Relaxed structures from a DFT study of one Zn atom on free-standing pristine monolayer h-BN

They can include metastable forms and reference structures, such as a clean host or a free molecule. Learned potentials proposed many of the starting structures, and made any amorphous part.

A slab (B36N36Zn), relaxed in r2SCAN+rVV10:
73
Lattice="14.9964 0 0 -7.4982 12.9873 0 0 0 14" pbc="T T F"
N 1.248 0.722 5.377
N 3.747 0.722 5.394
N 6.247 0.722 5.389
N 8.746 0.722 5.388
N 11.246 0.722 5.395
N 13.745 0.722 5.384
B -0.002 1.444 5.385
B 2.498 1.444 5.389
B 4.997 1.443 5.392
B 7.496 1.443 5.39
B 9.996 1.443 5.397
B 12.494 1.444 5.399
N -0.002 2.886 5.4
N 2.498 2.886 5.396
N 4.997 2.886 5.391
N 7.496 2.886 5.393
N 9.996 2.886 5.408
N 12.495 2.886 5.415
B -1.252 3.608 5.414
B 1.248 3.608 5.401
B 3.748 3.608 5.394
B 6.247 3.608 5.392
B 8.746 3.608 5.404
B 11.245 3.608 5.418
N -1.251 5.051 5.422
N 1.248 5.051 5.405
N 3.747 5.051 5.392
N 6.247 5.051 5.393
N 8.746 5.051 5.41
N 11.245 5.051 5.426
B -2.501 5.772 5.426
B -0.002 5.772 5.412
B 2.498 5.772 5.395
B 4.997 5.772 5.39
B 7.496 5.772 5.402
B 9.996 5.772 5.421
N -2.501 7.215 5.424
N -0.002 7.215 5.405
N 2.498 7.215 5.388
N 4.997 7.215 5.387
N 7.496 7.215 5.403
N 9.996 7.215 5.422
B -3.751 7.937 5.422
B -1.252 7.937 5.411
B 1.248 7.937 5.391
B 3.747 7.937 5.383
B 6.247 7.937 5.393
B 8.746 7.937 5.413
N -3.751 9.38 5.417
N -1.252 9.38 5.402
N 1.248 9.38 5.383
N 3.747 9.38 5.379
N 6.247 9.38 5.391
N 8.746 9.38 5.409
B -5.001 10.101 5.411
B -2.501 10.101 5.407
B -0.002 10.101 5.389
B 2.498 10.101 5.379
B 4.997 10.101 5.384
B 7.496 10.1 5.395
N -5.001 11.544 5.402
N -2.501 11.544 5.4
N -0.002 11.544 5.384
N 2.498 11.544 5.38
N 4.997 11.544 5.383
N 7.496 11.544 5.383
B -6.25 12.266 5.387
B -3.751 12.266 5.4
B -1.252 12.266 5.391
B 1.248 12.266 5.383
B 3.747 12.266 5.385
B 6.246 12.266 5.382
Zn 0.039 0.015 8.623

A slab (B36N36Zn), relaxed in r2SCAN+rVV10:
73
Lattice="14.9964 0 0 -7.4982 12.9873 0 0 0 14" pbc="T T F"
N 1.25 0.701 5.378
N 3.749 0.701 5.405
N 6.249 0.701 5.415
N 8.748 0.701 5.412
N 11.248 0.701 5.399
N 13.747 0.701 5.372
B 0 1.423 5.38
B 2.5 1.423 5.397
B 4.999 1.422 5.412
B 7.498 1.422 5.414
B 9.998 1.422 5.406
B 12.497 1.423 5.39
N 0 2.865 5.397
N 2.5 2.865 5.408
N 4.999 2.865 5.414
N 7.499 2.865 5.411
N 9.998 2.865 5.405
N 12.497 2.865 5.398
B -1.25 3.587 5.402
B 1.25 3.587 5.408
B 3.75 3.587 5.414
B 6.249 3.587 5.413
B 8.748 3.587 5.407
B 11.247 3.587 5.403
N -1.249 5.03 5.41
N 1.25 5.03 5.417
N 3.749 5.03 5.417
N 6.249 5.03 5.41
N 8.748 5.03 5.404
N 11.248 5.03 5.404
B -2.499 5.751 5.408
B 0 5.751 5.416
B 2.5 5.751 5.419
B 4.999 5.751 5.413
B 7.499 5.751 5.405
B 9.998 5.751 5.403
N -2.499 7.194 5.409
N 0 7.194 5.418
N 2.5 7.194 5.419
N 4.999 7.194 5.41
N 7.499 7.194 5.4
N 9.998 7.194 5.4
B -3.749 7.916 5.403
B -1.249 7.916 5.414
B 1.25 7.916 5.419
B 3.749 7.916 5.414
B 6.249 7.916 5.402
B 8.748 7.916 5.397
N -3.749 9.359 5.402
N -1.25 9.359 5.414
N 1.25 9.359 5.418
N 3.75 9.359 5.41
N 6.249 9.359 5.396
N 8.748 9.359 5.392
B -4.999 10.08 5.395
B -2.499 10.08 5.408
B 0 10.08 5.417
B 2.5 10.08 5.414
B 4.999 10.08 5.4
B 7.499 10.08 5.388
N -4.999 11.523 5.392
N -2.499 11.523 5.409
N 0 11.523 5.416
N 2.5 11.523 5.411
N 4.999 11.523 5.392
N 7.499 11.523 5.376
B -6.248 12.244 5.38
B -3.749 12.245 5.402
B -1.249 12.245 5.414
B 1.25 12.245 5.414
B 3.749 12.245 5.401
B 6.248 12.244 5.379
Zn -0.087 0.203 8.628

A slab (B36N36Zn), relaxed in r2SCAN+rVV10:
73
Lattice="14.9964 0 0 -7.4982 12.9873 0 0 0 14" pbc="T T F"
N 1.248 0.722 5.366
N 3.748 0.722 5.395
N 6.247 0.722 5.409
N 8.746 0.722 5.41
N 11.246 0.722 5.397
N 13.745 0.722 5.368
B -0.001 1.443 5.365
B 2.498 1.443 5.383
B 4.997 1.443 5.404
B 7.497 1.443 5.411
B 9.996 1.443 5.406
B 12.495 1.443 5.385
N -0.001 2.886 5.368
N 2.498 2.886 5.39
N 4.997 2.886 5.408
N 7.497 2.886 5.414
N 9.996 2.886 5.408
N 12.496 2.886 5.391
B -1.252 3.608 5.385
B 1.249 3.608 5.385
B 3.748 3.608 5.404
B 6.247 3.608 5.414
B 8.746 3.608 5.414
B 11.246 3.608 5.404
N -1.251 5.051 5.398
N 1.248 5.051 5.398
N 3.748 5.051 5.41
N 6.247 5.051 5.418
N 8.746 5.051 5.417
N 11.246 5.051 5.409
B -2.501 5.772 5.406
B -0.001 5.772 5.402
B 2.498 5.772 5.408
B 4.997 5.772 5.416
B 7.497 5.772 5.418
B 9.996 5.772 5.414
N -2.501 7.215 5.411
N -0.001 7.215 5.409
N 2.498 7.215 5.413
N 4.997 7.215 5.417
N 7.497 7.215 5.418
N 9.996 7.215 5.415
B -3.751 7.937 5.412
B -1.251 7.937 5.411
B 1.248 7.937 5.412
B 3.748 7.937 5.415
B 6.247 7.937 5.416
B 8.746 7.937 5.415
N -3.751 9.38 5.409
N -1.251 9.38 5.412
N 1.248 9.38 5.413
N 3.748 9.38 5.413
N 6.247 9.38 5.411
N 8.746 9.38 5.409
B -5 10.101 5.405
B -2.501 10.101 5.409
B -0.002 10.101 5.412
B 2.498 10.101 5.412
B 4.997 10.101 5.408
B 7.497 10.101 5.404
N -5 11.544 5.395
N -2.501 11.544 5.406
N -0.002 11.544 5.411
N 2.498 11.544 5.409
N 4.997 11.544 5.399
N 7.497 11.544 5.391
B -6.25 12.265 5.383
B -3.751 12.266 5.398
B -1.251 12.266 5.409
B 1.248 12.266 5.41
B 3.748 12.266 5.401
B 6.247 12.265 5.385
Zn 0.014 1.444 8.635

A slab (B36N36Zn), relaxed in r2SCAN+rVV10:
73
Lattice="14.9964 0 0 -7.4982 12.9873 0 0 0 14" pbc="T T F"
N 1.256 0.735 5.384
N 3.755 0.735 5.405
N 6.255 0.735 5.412
N 8.754 0.735 5.413
N 11.254 0.735 5.408
N 13.753 0.735 5.388
B 0.006 1.457 5.386
B 2.506 1.457 5.394
B 5.005 1.457 5.404
B 7.504 1.457 5.407
B 10.004 1.457 5.407
B 12.503 1.457 5.398
N 0.006 2.9 5.387
N 2.506 2.9 5.389
N 5.005 2.9 5.392
N 7.504 2.9 5.393
N 10.004 2.9 5.394
N 12.503 2.9 5.393
B -1.244 3.621 5.387
B 1.256 3.621 5.385
B 3.756 3.621 5.385
B 6.255 3.621 5.384
B 8.754 3.621 5.385
B 11.253 3.621 5.388
N -1.243 5.064 5.379
N 1.256 5.064 5.377
N 3.755 5.064 5.373
N 6.255 5.064 5.369
N 8.754 5.064 5.37
N 11.254 5.064 5.376
B -2.493 5.786 5.376
B 0.006 5.786 5.377
B 2.506 5.786 5.374
B 5.005 5.786 5.368
B 7.504 5.785 5.366
B 10.004 5.786 5.37
N -2.493 7.229 5.375
N 0.006 7.229 5.377
N 2.506 7.229 5.373
N 5.005 7.229 5.366
N 7.504 7.229 5.363
N 10.004 7.229 5.368
B 6.255 7.95 5.368
B 8.754 7.95 5.369
B -3.743 7.95 5.376
B -1.244 7.95 5.381
B 1.256 7.95 5.38
B 3.755 7.95 5.375
N -3.743 9.393 5.386
N -1.244 9.393 5.392
N 1.256 9.393 5.392
N 3.755 9.393 5.386
N 6.255 9.393 5.378
N 8.754 9.393 5.377
B -4.993 10.114 5.387
B -2.493 10.115 5.396
B 0.006 10.115 5.4
B 2.506 10.115 5.397
B 5.005 10.114 5.388
B 7.504 10.114 5.38
N -4.993 11.558 5.395
N -2.493 11.558 5.408
N 0.006 11.558 5.412
N 2.506 11.558 5.409
N 5.005 11.558 5.398
N 7.504 11.558 5.383
B -6.242 12.279 5.387
B -3.743 12.279 5.405
B -1.244 12.279 5.413
B 1.256 12.279 5.414
B 3.755 12.279 5.407
B 6.254 12.279 5.39
Zn 0.081 0.12 8.637

A slab (B36N36Zn), relaxed in r2SCAN+rVV10:
73
Lattice="14.9964 0 0 -7.4982 12.9873 0 0 0 14" pbc="T T F"
N -2.481 7.227 5.634
N 0.022 7.227 5.614
B -1.232 7.948 5.613
N -1.229 9.394 5.614
N -1.23 5.061 5.712
N 1.273 5.064 5.694
B -2.48 5.782 5.693
B 0.02 5.78 5.663
B 2.521 5.779 5.712
N 2.521 7.224 5.705
B -3.732 7.95 5.693
B 1.27 7.944 5.668
N -3.731 9.392 5.712
N 1.272 9.394 5.716
B -2.483 10.116 5.663
B 0.016 10.116 5.668
N -2.477 11.559 5.694
N 0.018 11.56 5.704
B -1.234 12.282 5.711
N 6.271 0.736 5.767
B 5.014 1.456 5.812
B 7.519 1.458 5.835
N 5.021 2.899 5.819
N 7.52 2.899 5.848
B 1.274 3.623 5.826
B 3.767 3.615 5.812
B 6.268 3.62 5.829
N 3.772 5.064 5.768
N 6.269 5.064 5.848
N 8.767 5.062 5.826
N 11.265 5.061 5.755
B 5.022 5.784 5.835
B 10.017 5.784 5.772
N 10.015 7.226 5.755
B -3.724 12.28 5.827
N 3.768 0.736 5.878
N 8.773 0.735 5.92
N 2.52 2.896 5.878
B -1.228 3.623 5.892
B 8.771 3.617 5.867
B 11.269 3.623 5.895
B 7.517 5.788 5.867
N 5.022 7.232 5.921
B 3.765 7.928 5.857
B 8.771 7.949 5.895
B -4.975 10.114 5.891
B 2.503 10.104 5.92
B 1.249 12.285 5.856
B 2.509 1.45 6.015
N 0.032 2.92 5.951
N 10.021 2.891 5.951
N 12.509 2.911 6.01
N 7.513 7.234 5.95
N 3.754 9.367 6.014
N 8.775 9.378 6.01
N -4.954 11.556 5.952
N 2.49 11.556 6.014
B 10.024 1.452 6.077
B 6.269 7.956 6.077
N 1.282 0.741 6.31
N 11.263 0.726 6.399
B 0.028 1.526 6.369
B 12.542 1.521 6.444
N 6.259 9.392 6.399
B 7.588 10.103 6.444
B -6.163 12.25 6.369
B 4.957 9.995 6.46
B 3.635 12.284 6.46
N 13.788 0.994 6.827
N 7.755 11.445 6.827
N 4.658 11.348 7.088
Zn 6.578 12.457 7.827
B 4.948 11.516 8.387

A slab (B36N36Zn), relaxed in r2SCAN+rVV10:
73
Lattice="14.9964 0 0 -7.4982 12.9873 0 0 0 14" pbc="T T F"
N 1.247 0.705 5.386
N 3.747 0.705 5.393
N 6.246 0.705 5.399
N 8.746 0.705 5.403
N 11.245 0.705 5.396
N 13.744 0.705 5.379
B -0.002 1.426 5.378
B 2.497 1.426 5.388
B 4.997 1.426 5.394
B 7.496 1.426 5.401
B 9.995 1.426 5.401
B 12.494 1.426 5.384
N -0.002 2.869 5.372
N 2.497 2.869 5.384
N 4.997 2.869 5.391
N 7.496 2.869 5.4
N 9.995 2.869 5.402
N 12.495 2.869 5.38
B -1.252 3.591 5.38
B 1.248 3.591 5.381
B 3.747 3.591 5.387
B 6.246 3.591 5.395
B 8.745 3.591 5.403
B 11.244 3.591 5.396
N -1.252 5.034 5.392
N 1.247 5.034 5.386
N 3.747 5.034 5.387
N 6.246 5.034 5.394
N 8.746 5.034 5.403
N 11.245 5.034 5.403
B -2.502 5.755 5.401
B -0.002 5.755 5.392
B 2.497 5.755 5.388
B 4.997 5.755 5.39
B 7.496 5.755 5.399
B 9.995 5.755 5.405
N -2.502 7.198 5.405
N -0.002 7.198 5.397
N 2.497 7.198 5.391
N 4.997 7.198 5.391
N 7.496 7.198 5.399
N 9.995 7.198 5.407
B -3.751 7.92 5.406
B -1.252 7.92 5.402
B 1.248 7.92 5.396
B 3.747 7.92 5.392
B 6.246 7.92 5.396
B 8.746 7.92 5.403
N -3.751 9.363 5.405
N -1.252 9.363 5.403
N 1.247 9.363 5.399
N 3.747 9.363 5.395
N 6.246 9.363 5.396
N 8.746 9.363 5.402
B -5.001 10.084 5.402
B -2.502 10.084 5.403
B -0.002 10.084 5.401
B 2.497 10.084 5.398
B 4.997 10.084 5.396
B 7.496 10.084 5.398
N -5.001 11.527 5.398
N -2.502 11.527 5.401
N -0.002 11.527 5.402
N 2.497 11.527 5.401
N 4.997 11.527 5.396
N 7.496 11.527 5.394
B -6.251 12.249 5.393
B -3.751 12.249 5.397
B -1.252 12.249 5.401
B 1.247 12.249 5.402
B 3.747 12.249 5.398
B 6.246 12.248 5.39
Zn -1.263 2.227 8.628
